Relaxed surfaces of LuS2 (P21/c)

Miller indices refer to the conventional cell with roughly a = 7.7 Å, b = 3.8 Å, c = 7.7 Å, beta = 90.0°. A slab's termination, or an adsorbate's site, needn't be the most stable one. Unless it was free, the lattice is the bulk crystal's, which may come from another functional.

A (100) slab (8 Lu and 16 S atoms), relaxed in r2SCAN+rVV10:
24
Lattice="3.8034 0 0 0 7.6998 0 0 0 30.7416" pbc="T T F"
S 0.505 3.323 7.779
S 3.323 5.159 7.798
Lu 2.598 3.093 9.655
Lu 2.887 6.662 9.929
S 0.95 0.896 10.103
S 0.951 4.903 10.674
S 2.82 2.837 12.451
S 2.922 6.809 12.587
Lu 0.887 1.03 13.177
Lu 1.166 4.851 13.314
S 3.18 4.7 15.327
S 2.538 0.913 15.357
S 0.636 2.957 15.385
S 1.279 6.869 15.414
Lu 3.068 6.719 17.427
Lu 2.788 2.839 17.565
S 1.02 4.761 18.155
S 0.918 1.033 18.291
S 2.852 6.667 20.068
S 2.852 2.973 20.638
Lu 0.985 4.908 20.813
Lu 0.696 0.777 21.086
S 1.421 6.411 22.943
S 2.407 0.547 22.962

A (100) slab (8 Lu and 16 S atoms), relaxed in r2SCAN+rVV10:
24
Lattice="3.8034 0 0 0 7.6998 0 0 0 28.6793" pbc="T T F"
S 2.515 2.768 7.482
S 3.191 6.618 7.482
Lu 0.573 1.145 8.411
Lu 1.329 4.994 8.411
S 2.474 0.903 10.443
S 3.231 4.753 10.443
S 0.645 3.005 10.513
S 1.257 6.855 10.513
Lu 2.715 2.862 12.6
Lu 2.99 6.712 12.6
S 0.906 0.973 13.336
S 0.996 4.823 13.336
S 2.808 2.89 15.343
S 2.897 6.74 15.343
Lu 0.813 1.001 16.079
Lu 1.088 4.851 16.079
S 2.547 0.858 18.166
S 0.573 2.96 18.236
S 3.158 4.708 18.166
S 1.329 6.81 18.236
Lu 2.475 2.719 20.268
Lu 3.23 6.569 20.268
S 0.613 1.096 21.197
S 1.289 4.945 21.197

A (112) slab (40 Lu and 80 S atoms), relaxed in r2SCAN+rVV10:
120
Lattice="8.6083 0 0 1.8747 20.5732 0 0 0 26.8492" pbc="T T F"
S 0.458 4.949 7.6
S 1.755 1.918 7.727
S 6.021 14.493 7.736
S 3.94 4.129 7.877
S 6.658 12.454 7.898
S 9.305 14.346 7.937
S 7.326 19.411 7.931
Lu 4.199 1.229 8.014
S 2.187 9.2 8.018
S 3.652 20.398 7.984
Lu 2.581 6.568 8.082
Lu 9.258 11.575 8.108
Lu 7.695 16.624 8.066
S 8.232 6.715 8.31
S 7.395 9.678 8.473
S 4.86 17.241 8.51
S 6.601 2.035 8.623
S 10.108 17.534 8.641
S 4.963 7.273 8.718
S 3.168 12.258 8.766
Lu 6.292 4.687 8.929
Lu 3.124 14.886 8.932
Lu 9.751 20.22 9.006
Lu 4.734 10.08 9.105
Lu 2.465 3.487 10.111
Lu 7.631 13.809 10.138
Lu 9.244 8.785 10.326
Lu 5.905 18.965 10.308
S 7.671 6.468 10.457
S 4.257 16.73 10.519
S 3.88 1.175 10.581
S 8.461 3.8 10.649
S 2.266 6.284 10.574
S 7.503 16.553 10.59
S 9.094 11.52 10.698
S 0.419 1.718 10.813
S 5.059 14.078 10.824
S 5.622 12.001 11.046
S 3.164 19.631 10.969
S 6.53 9.294 11.135
S 4.898 4.304 11.18
S 1.526 14.586 11.18
S 8.404 19.782 11.198
S 3.184 9.508 11.254
Lu 10.027 17.279 11.28
Lu 4.764 7.059 11.358
Lu 6.373 2.015 11.515
Lu 2.96 12.307 11.572
Lu 0.807 5.738 12.75
Lu 6.059 16.002 12.782
Lu 2.345 0.761 12.862
Lu 7.577 11.069 12.934
S 5.839 18.859 13
S 2.568 19.04 12.966
S 2.227 3.469 13.073
S 9.196 8.554 13.064
S 7.455 13.752 13.125
S 6.781 6.07 13.249
S 5.881 8.772 13.158
S 3.446 16.349 13.181
S 7.291 3.994 13.549
S 8.191 1.291 13.64
S 3.892 14.287 13.617
S 4.876 1.51 13.734
S 3.237 6.594 13.726
S 8.491 16.885 13.673
S 4.77 11.597 13.832
S 1.499 11.778 13.798
Lu 3.118 9.302 13.936
Lu 8.37 19.567 13.864
Lu 4.657 4.326 14.049
Lu 9.887 14.634 14.016
Lu 4.378 18.33 15.227
Lu 7.698 8.048 15.284
Lu 0.699 3.004 15.44
S 2.279 0.555 15.545
Lu 5.919 13.357 15.518
S 0.566 5.76 15.619
S 7.543 10.855 15.6
S 5.812 16.05 15.618
S 7.542 0.769 15.663
S 4.174 11.005 15.829
S 1.717 18.636 15.753
S 5.044 8.346 15.985
S 2.279 16.559 15.974
S 5.611 6.263 16.149
S 6.852 19.116 16.1
S 3.197 3.779 16.225
S 1.584 8.888 16.217
S 8.444 14.084 16.208
S 6.401 3.595 16.342
S 3.081 13.906 16.28
Lu 4.828 1.279 16.473
Lu 1.433 11.672 16.491
Lu 2.998 6.576 16.688
Lu 8.315 16.828 16.66
Lu 2.604 20.557 17.693
Lu 6.195 10.416 17.792
Lu 7.78 5.376 17.869
Lu 4.215 15.751 17.866
S 4.17 18.379 18.032
S 0.501 2.791 18.081
S 7.471 8.028 18.175
S 5.839 13.103 18.157
S 6.677 0.385 18.326
S 2.479 13.395 18.288
S 5.84 3.348 18.488
Lu 2.883 3.496 18.716
Lu 8.252 14.013 18.732
Lu 6.689 19.062 18.69
S 3.277 0.864 18.781
Lu 1.265 8.835 18.785
S 3.686 10.239 18.814
S 1.523 5.935 18.921
S 8.621 11.226 18.867
S 6.642 16.291 18.861
S 9.289 18.183 18.9
S 3.708 8.146 19.071
S 9.925 16.143 19.062
S 5.005 5.114 19.198

A (110) slab (16 Lu and 32 S atoms), relaxed in r2SCAN+rVV10 with the first 18 atoms held:
48
Lattice="7.6998 0 0 0.0067 8.6083 0 0 0 28.1497" pbc="T T F"
S 4.724 0.357 11.789
Lu 1.007 6.453 12.156
Lu 2.856 2.489 12.324
Lu 4.857 6.325 12.414
Lu 6.706 2.362 12.582
S 2.989 8.457 12.949
S 6.839 8.176 13.52
S 2.892 4.907 13.624
S 6.741 4.867 13.706
S 0.972 2.267 14.444
S 4.822 2.227 14.526
S 0.881 7.566 14.63
S 4.73 7.285 15.201
Lu 1.007 4.772 15.568
Lu 2.856 0.809 15.736
Lu 4.857 4.645 15.826
Lu 6.706 0.682 15.994
S 2.989 6.777 16.361
S 2.941 0.17 7.193
S 0.761 4.018 7.229
S 1.317 6.055 7.304
S 4.916 5.481 7.743
S 6.665 1.279 8.799
S 3.063 1.514 8.809
Lu 2.805 4.458 8.835
Lu 4.811 7.972 8.959
Lu 1.043 8.269 8.998
Lu 6.649 4.138 9.103
S 2.921 6.646 10.337
S 6.772 6.599 10.342
S 4.803 3.757 11.047
S 0.97 3.904 10.99
S 0.975 0.719 11.403
S 6.738 6.415 16.747
S 2.91 3.377 17.103
S 6.743 3.231 17.16
S 0.941 0.535 17.808
S 4.792 0.488 17.813
Lu 1.064 2.996 19.047
Lu 6.676 7.473 19.152
Lu 2.909 7.77 19.191
Lu 4.908 2.676 19.315
S 4.65 5.621 19.341
S 1.048 5.855 19.35
S 2.797 1.653 20.407
S 6.397 1.079 20.846
S 6.952 3.116 20.921
S 4.772 6.964 20.956

A (011) slab (16 Lu and 32 S atoms), relaxed in r2SCAN+rVV10 with the first 17 atoms held:
48
Lattice="7.7225 0 0 -0.0066 8.5879 0 0 0 28.5963" pbc="T T F"
S 3.834 3.711 12.164
S 6.717 8.08 12.533
Lu 1.738 8.094 12.636
Lu 5.984 2.012 13.198
S 1.005 2.026 13.301
S 3.889 6.396 13.669
Lu 1.741 4.515 14.082
S 6.72 4.588 14.156
S 3.837 0.541 14.44
S 3.892 2.662 14.803
S 1.002 7.203 15.087
Lu 5.981 7.276 15.161
S 3.834 5.395 15.574
S 6.724 1.177 15.943
Lu 1.745 1.191 16.046
Lu 5.984 3.697 16.608
S 1.005 3.711 16.711
S 3.257 7.514 7.336
S 3.657 5.589 7.5
S 5.439 1.559 7.789
S 1.095 3.824 8.302
Lu 6.235 3.839 8.519
S 6.661 6.386 9.153
Lu 1.695 6.299 9.282
Lu 6.149 0.316 9.868
S 1.051 0.284 9.994
S 3.881 4.534 10.159
Lu 1.705 2.756 10.631
S 6.762 2.955 10.868
S 3.854 7.492 10.875
S 3.91 1.015 11.295
S 1.027 5.539 11.745
Lu 5.991 5.596 11.723
S 3.862 8.125 17.12
Lu 1.781 6.199 17.507
S 6.729 6.273 17.472
S 3.858 2.246 17.991
S 0.93 0.286 18.363
S 3.911 4.338 18.492
Lu 5.984 0.492 18.624
S 3.802 7.318 19.111
S 6.685 2.937 19.333
Lu 1.598 2.893 19.412
Lu 6.209 5.513 19.805
S 1.124 5.44 20.117
Lu 1.328 8.041 20.711
S 6.494 7.867 20.947
S 2.171 1.648 21.497

A (201) slab (12 Lu and 24 S atoms), relaxed in r2SCAN+rVV10 with the first 18 atoms held:
36
Lattice="3.8034 0 0 0 17.2215 0 0 0 26.7687" pbc="T T F"
Lu 0.807 6.996 11.073
S 3.171 2.503 11.16
S 2.807 9.011 11.258
S 0.905 15.077 12.057
S 1.269 4.363 12.156
Lu 2.708 17.092 12.243
Lu 1.095 10.437 12.799
S 2.534 5.945 12.886
S 2.898 12.452 12.985
S 0.996 1.296 13.784
S 0.633 7.804 13.882
Lu 2.997 3.312 13.97
Lu 0.807 13.878 14.526
S 3.171 9.386 14.613
S 2.807 15.893 14.711
S 0.905 4.738 15.51
S 1.269 11.245 15.609
Lu 2.708 6.753 15.696
S 2.446 15.93 6.784
S 2.477 2.223 7.756
Lu 0.487 0.278 7.875
S 2.227 15.715 8.872
S 2.964 5.633 9.415
Lu 1.133 3.673 9.461
S 0.961 11.86 10.189
S 0.577 0.825 10.467
Lu 2.858 13.465 10.595
Lu 0.956 0.284 16.173
S 2.479 12.923 16.301
S 2.863 1.889 16.58
Lu 3.034 10.076 17.307
S 1.062 8.116 17.353
S 0.325 15.255 17.897
Lu 2.388 13.471 18.894
S 0.575 11.526 19.013
S 0.544 15.04 19.984
